Relaxed structures: Cr4NiGaS8

In Cr4NiGaS8, one S atom in 16 (next to 3 Cr and 1 Ni) was replaced by As, Se or Bi. All runs used one cell of 28 atoms, in which the atoms and the lattice relaxed.

Cr4NiGaS8 (I-4m2), spin-polarized, relaxed in PBEsol:
{"group": "I-4m2", "cell": {"a": 6.874, "c": 9.724}, "sites": [["Cr", "8i", 0, 0.2612, 0.6306], ["Ga", "2c", 0, 0.5, 0.25], ["Ni", "2a", 0, 0, 0], ["S", "8i", 0, 0.2285, 0.3857], ["S", "8i", 0, 0.2584, 0.8707]]}

As substituting for S (next to 3 Cr and 1 Ni) in Cr4NiGaS8 (I-4m2), 1 in 16, spin-polarized, relaxed in PBEsol:
28
Lattice="-4.8392 0 4.8392 -4.8759 0.03 -4.8759 0.0301 -9.7117 0.0301" pbc="T T T"
Ni -4.771 -0.107 -4.771
S -3.745 -3.752 -3.745
S -3.599 -8.46 -3.599
Cr -3.573 -6.135 -3.573
S -6.14 -1.272 -3.579
Ga -7.271 -7.274 -2.432
Ga -2.427 -2.407 -2.427
Cr -3.525 -8.316 -1.328
Cr -1.346 -6.162 -1.346
S -6.121 -3.553 -1.282
S -8.418 -1.272 -1.301
Cr -6.094 -1.214 -1.255
S -3.628 -6.044 -1.243
As -1.138 -8.55 -1.138
S -5.917 -8.543 -1.078
S -1.122 -3.78 -1.122
S -3.715 -1.024 -1.135
Ni -4.857 -4.803 -0.018
S -3.75 -8.547 1.089
S -1.09 -6.013 1.075
S -5.974 -1.024 1.124
S -6.082 -6.044 1.212
Cr -3.599 -1.226 1.24
Cr -6.167 -8.316 1.314
S -3.585 -3.565 1.254
Cr -1.25 -3.635 1.259
Cr -3.581 -3.635 3.589
S -3.764 -6.013 3.749

Se substituting for S (next to 3 Cr and 1 Ni) in Cr4NiGaS8 (I-4m2), 1 in 16, spin-polarized, relaxed in PBEsol:
28
Lattice="-4.8771 0 4.8771 -4.8812 -0.0006 -4.8812 -0.0006 -9.7623 -0.0006" pbc="T T T"
Ni -4.794 -0.092 -4.794
S -3.768 -3.766 -3.768
S -3.603 -8.498 -3.603
Cr -3.607 -6.153 -3.607
Cr -6.157 -3.61 -3.595
S -6.144 -1.282 -3.603
Ga -2.451 -2.426 -2.451
Cr -3.677 -8.486 -1.276
S -3.616 -6.143 -1.264
Cr -1.274 -6.076 -1.274
Cr -8.473 -3.61 -1.28
S -6.135 -3.631 -1.258
S -8.48 -1.282 -1.267
Cr -6.152 -1.296 -1.275
S -6.039 -8.655 -1.162
Se -1.236 -8.519 -1.236
S -1.11 -3.719 -1.11
S -3.775 -1.114 -1.113
Ni -4.877 -4.877 0
S -3.776 -8.653 1.101
S -1.115 -5.984 1.113
S -5.99 -1.114 1.102
Cr -6.153 -8.486 1.2
S -6.142 -6.143 1.261
S -3.617 -3.618 1.26
Cr -3.606 -1.278 1.271
Ga -2.467 -7.303 2.41
S -3.764 -5.984 3.762

Bi substituting for S (next to 3 Cr and 1 Ni) in Cr4NiGaS8 (I-4m2), 1 in 16, spin-polarized, relaxed in PBEsol:
28
Lattice="-4.8616 0 4.8616 -4.926 0.072 -4.926 0.072 -9.8091 0.072" pbc="T T T"
Ni -4.627 -0.252 -4.627
S -3.784 -3.745 -3.784
S -3.562 -8.475 -3.562
Cr -3.622 -6.121 -3.622
S -6.18 -1.293 -3.572
Ga -2.457 -2.4 -2.457
Cr -1.371 -6.082 -1.371
Cr -3.645 -8.356 -1.292
S -3.663 -6.068 -1.272
S -6.16 -3.566 -1.298
S -8.433 -1.293 -1.318
Cr -6.122 -1.218 -1.261
S -5.98 -8.621 -1.119
S -1.117 -3.752 -1.117
S -3.737 -1.014 -1.128
Bi -1.018 -8.714 -1.018
Ni -4.889 -4.812 -0.028
S -3.734 -8.624 1.128
S -1.095 -6.058 1.082
S -5.989 -1.014 1.125
Cr -6.154 -8.356 1.216
S -6.133 -6.068 1.199
Cr -1.254 -3.681 1.281
S -3.6 -3.585 1.261
Cr -3.605 -1.239 1.257
Ga -2.389 -7.342 2.472
Cr -3.581 -3.681 3.607
S -3.78 -6.058 3.766
